Relaxed structures: Fm-3m Pt(100) on Pnma CoB(210)

4 cells of Pt(100) on 1 of CoB(210), with [001] along [001]; the film is strained by +0.9% and −1.4% in the plane and +0.6% along its normal. The learned potential PET-MAD placed the film on the substrate, for up to three pairs of terminations. DFT then relaxed up to 6 Å on each side of the interface, with the rest of the substrate held and the rest of the film rigid, and the same atoms of each slab alone.

The interface (B24Co24Pt24), relaxed in r2SCAN+rVV10:
72
Lattice="3.88 0 0 0 7.941 0 0 0 35.84" pbc="T T F"
B 1.413 2.435 6.923
B 0.525 6.405 6.925
Co 1.416 0.378 7.141
Co 0.523 4.349 7.14
B 2.442 3.846 7.403
B 3.377 7.818 7.403
Co 3.382 1.994 7.459
Co 2.438 5.965 7.458
B 0.469 0.764 8.815
B 1.47 4.734 8.813
Co 1.45 2.655 8.98
Co 0.49 6.626 8.98
Co 2.44 0.284 9.405
Co 3.38 4.254 9.405
B 3.393 2.159 9.506
B 2.426 6.129 9.505
B 0.481 3.077 10.771
B 1.459 7.047 10.771
Co 0.487 0.973 10.909
Co 1.454 4.943 10.908
Co 2.434 2.596 11.325
Co 3.386 6.566 11.325
B 2.427 0.478 11.483
B 3.393 4.449 11.483
B 1.453 1.429 12.715
B 0.487 5.4 12.715
Co 0.494 3.282 12.873
Co 1.446 7.252 12.873
Co 3.395 0.949 13.284
Co 2.431 4.915 13.27
B 2.436 2.804 13.443
B 3.389 6.784 13.439
B 1.467 3.737 14.681
B 0.49 7.714 14.699
Co 1.458 1.635 14.822
Co 0.506 5.615 14.786
Co 3.419 3.26 15.274
B 2.413 5.142 15.334
Co 2.431 7.238 15.267
B 3.414 1.167 15.385
B 0.565 2.075 16.678
Co 1.489 3.958 16.739
B 1.413 6.036 16.707
Co 0.484 7.915 16.778
Co 3.347 5.552 17.019
Co 2.522 1.617 17.13
B 3.439 3.503 17.385
B 2.416 7.372 17.395
Pt 0.732 2.355 18.872
Pt 0.892 6.339 18.981
Pt 2.8 0.312 19.231
Pt 2.719 4.378 19.171
Pt 0.847 0.409 21.119
Pt 2.748 2.385 21.056
Pt 0.802 4.351 21.093
Pt 2.779 6.332 21.13
Pt 2.775 0.409 23.063
Pt 0.824 2.39 23.058
Pt 2.759 4.36 23.066
Pt 0.832 6.348 23.074
Pt 0.827 0.401 25.014
Pt 2.767 2.386 25.014
Pt 0.827 4.372 25.014
Pt 2.767 6.357 25.014
Pt 2.768 0.399 26.983
Pt 0.828 2.385 26.983
Pt 2.768 4.37 26.983
Pt 0.828 6.355 26.983
Pt 0.828 0.399 28.904
Pt 2.768 2.384 28.904
Pt 0.828 4.37 28.904
Pt 2.768 6.355 28.904

The strained slab of Fm-3m Pt(100) alone (Pt24), relaxed in r2SCAN+rVV10:
24
Lattice="3.88 0 0 0 7.941 0 0 0 23.04" pbc="T T F"
Pt 2.83 0.404 6.689
Pt 0.891 2.389 6.689
Pt 2.831 4.375 6.689
Pt 0.891 6.36 6.689
Pt 0.89 0.403 8.593
Pt 2.831 2.388 8.593
Pt 0.891 4.374 8.593
Pt 2.831 6.359 8.593
Pt 2.83 0.402 10.543
Pt 0.89 2.387 10.543
Pt 2.831 4.373 10.543
Pt 0.891 6.358 10.543
Pt 0.89 0.401 12.503
Pt 2.83 2.386 12.503
Pt 0.89 4.372 12.503
Pt 2.83 6.357 12.503
Pt 2.831 0.399 14.472
Pt 0.891 2.385 14.472
Pt 2.831 4.37 14.472
Pt 0.891 6.355 14.472
Pt 0.891 0.399 16.393
Pt 2.831 2.384 16.393
Pt 0.891 4.37 16.393
Pt 2.831 6.355 16.393
